Relaxed crystal structures

Pd6Au5As (Immm), relaxed in r2SCAN:
{"group": "Immm", "cell": {"a": 4.359, "b": 7.034, "c": 12.641}, "sites": [["Pd", "4g", 0, 0.2943, 0], ["Pd", "8l", 0, 0.2212, 0.3477], ["Au", "2b", 0, 0.5, 0.5], ["Au", "4i", 0, 0, 0.1538], ["Au", "4j", 0.5, 0, 0.3021], ["As", "2c", 0.5, 0.5, 0]]}

Pd6Au5As (P4mm), relaxed in r2SCAN:
{"group": "P4mm", "cell": {"a": 4.1, "c": 11.443}, "sites": [["Pd", "1a", 0, 0, 0], ["Pd", "1b", 0.5, 0.5, 0.3215], ["Pd", "2c", 0.5, 0, 0.1516], ["Pd", "2c", 0.5, 0, 0.8475], ["Au", "1a", 0, 0, 0.3186], ["Au", "1a", 0, 0, 0.6758], ["Au", "1b", 0.5, 0.5, 0.6743], ["Au", "2c", 0.5, 0, 0.4942], ["As", "1b", 0.5, 0.5, 0.0012]]}

Ag5Au4 (I4/mmm), relaxed in r2SCAN:
{"group": "I4/mmm", "cell": {"a": 8.731, "c": 4.102}, "sites": [["Ag", "2a", 0, 0, 0], ["Ag", "8h", 0.3335, 0.3335, 0], ["Au", "8i", 0.3315, 0, 0]]}
